Relaxed structures: F-43m BN(110) on I41/amd TiO2(101)

4 cells of BN(110) on 2 of TiO2(101), with [001] along [010]; the film is strained by +4.8% and +0.3% in the plane and −0.7% along its normal. The learned potential PET-MAD placed the film on the substrate, for up to three pairs of terminations. DFT then relaxed up to 6 Å on each side of the interface, with the rest of the substrate held and the rest of the film rigid, and the same atoms of each slab alone.

The interface (B44N44O48Ti24), relaxed in r2SCAN+rVV10:
160
Lattice="3.7853 0 0 0 10.2416 0 0 0 48" pbc="T T F"
O 3.781 0.949 7.184
O 1.888 6.07 7.184
O 1.89 3.062 7.817
O 3.783 8.183 7.817
Ti 3.782 2.561 8.039
Ti 1.889 7.681 8.039
O 3.782 4.516 8.588
Ti 1.884 4.893 8.606
O 1.89 9.636 8.588
Ti 3.777 10.013 8.606
O 3.784 1.625 9.548
O 1.891 6.746 9.548
O 1.891 4.502 10.645
O 3.784 9.622 10.645
Ti 0.004 1.137 11.442
Ti 1.897 6.258 11.442
O 1.893 1.54 11.569
O 0 6.661 11.569
O 0 3.019 12.124
O 1.893 8.139 12.124
Ti 1.893 3.386 12.27
Ti 0 8.506 12.27
O 0 0.108 13.003
O 1.893 5.229 13.003
O 1.893 3.053 14.174
O 0 8.174 14.174
Ti 1.893 4.897 14.908
Ti 0 10.018 14.908
O 1.893 0.143 15.054
O 0 5.264 15.054
O 0 1.62 15.641
O 1.893 6.74 15.641
Ti 1.893 1.986 15.787
Ti 0 7.107 15.787
O 1.893 3.83 16.52
O 0 8.951 16.52
O 1.893 1.654 17.692
O 0 6.775 17.692
Ti 1.893 3.498 18.425
Ti 0 8.618 18.425
O 0 3.865 18.571
O 1.893 8.985 18.571
O 0 0.221 19.158
O 1.893 5.341 19.158
Ti 1.893 0.588 19.304
Ti 0 5.708 19.304
O 1.893 2.431 20.038
O 0 7.552 20.038
O 1.893 0.255 21.209
O 0 5.376 21.209
Ti 1.893 2.099 21.942
Ti 0 7.219 21.942
O 0.061 2.509 22.075
O 1.844 7.61 22.086
O 3.735 9.051 22.68
O 1.949 3.922 22.756
Ti 1.853 9.445 22.803
Ti 0.069 4.341 22.855
O 2.185 1.032 23.491
O 3.538 6.135 23.504
O 1.599 9.284 24.731
O 0.245 4.119 24.852
O 1.511 6.493 25.338
Ti 2.219 0.864 25.41
O 0.408 1.474 25.395
Ti 3.305 5.969 25.455
O 3.374 7.649 26.317
Ti 1.494 8.225 26.267
Ti 0.314 3.155 26.44
O 2.385 2.384 26.716
O 2.56 9.953 26.843
O 2.919 4.826 26.937
N 1.147 3.651 28.246
B 2.083 4.941 28.192
B 1.992 10.077 28.216
N 1.126 1.091 28.287
B 1.943 2.329 28.276
N 1.26 6.231 28.252
N 1.22 8.715 28.269
B 1.947 7.445 28.56
B 0.184 1.08 29.442
N 3.034 2.365 29.434
B 0.214 6.182 29.439
N 3.043 10.042 29.442
B 0.178 3.648 29.455
N 3.059 4.92 29.455
N 3.09 7.476 29.472
B 0.176 8.775 29.453
B 2.081 2.356 30.734
N 1.144 3.641 30.739
B 2.098 4.916 30.735
N 1.146 8.759 30.744
B 2.09 10.049 30.734
N 1.139 1.077 30.756
N 1.149 6.195 30.751
B 2.076 7.474 30.786
B 0.201 1.076 32.005
N 3.04 2.357 32.005
B 0.201 3.637 32.005
N 3.04 4.917 32.005
B 0.201 6.197 32.005
N 3.04 7.477 32.005
B 0.201 8.758 32.005
N 3.04 10.038 32.005
N 1.147 1.076 33.273
B 2.093 2.357 33.273
N 1.147 3.637 33.273
B 2.093 4.917 33.273
N 1.147 6.197 33.273
B 2.093 7.477 33.273
N 1.147 8.758 33.273
B 2.093 10.038 33.273
B 0.201 1.076 34.542
N 3.04 2.357 34.542
B 0.201 3.637 34.542
N 3.04 4.917 34.542
B 0.201 6.197 34.542
N 3.04 7.477 34.542
B 0.201 8.758 34.542
N 3.04 10.038 34.542
N 1.147 1.076 35.81
B 2.093 2.357 35.81
N 1.147 3.637 35.81
B 2.093 4.917 35.81
N 1.147 6.197 35.81
B 2.093 7.477 35.81
N 1.147 8.758 35.81
B 2.093 10.038 35.81
B 0.201 1.076 37.078
N 3.04 2.357 37.078
B 0.201 3.637 37.078
N 3.04 4.917 37.078
B 0.201 6.197 37.078
N 3.04 7.477 37.078
B 0.201 8.758 37.078
N 3.04 10.038 37.078
N 1.145 1.076 38.33
B 2.086 2.357 38.316
N 1.145 3.637 38.33
B 2.086 4.917 38.316
N 1.145 6.197 38.33
B 2.086 7.477 38.316
N 1.145 8.757 38.33
B 2.086 10.038 38.316
B 0.194 1.076 39.664
N 3.071 2.356 39.651
B 0.194 3.636 39.664
N 3.071 4.917 39.651
B 0.194 6.197 39.664
N 3.071 7.477 39.651
B 0.194 8.757 39.664
N 3.071 10.037 39.651
B 1.899 2.357 40.618
B 1.899 4.917 40.618
B 1.899 7.477 40.618
B 1.899 10.038 40.618
N 1.228 1.076 40.825
N 1.228 3.637 40.825
N 1.228 6.197 40.825
N 1.228 8.757 40.825
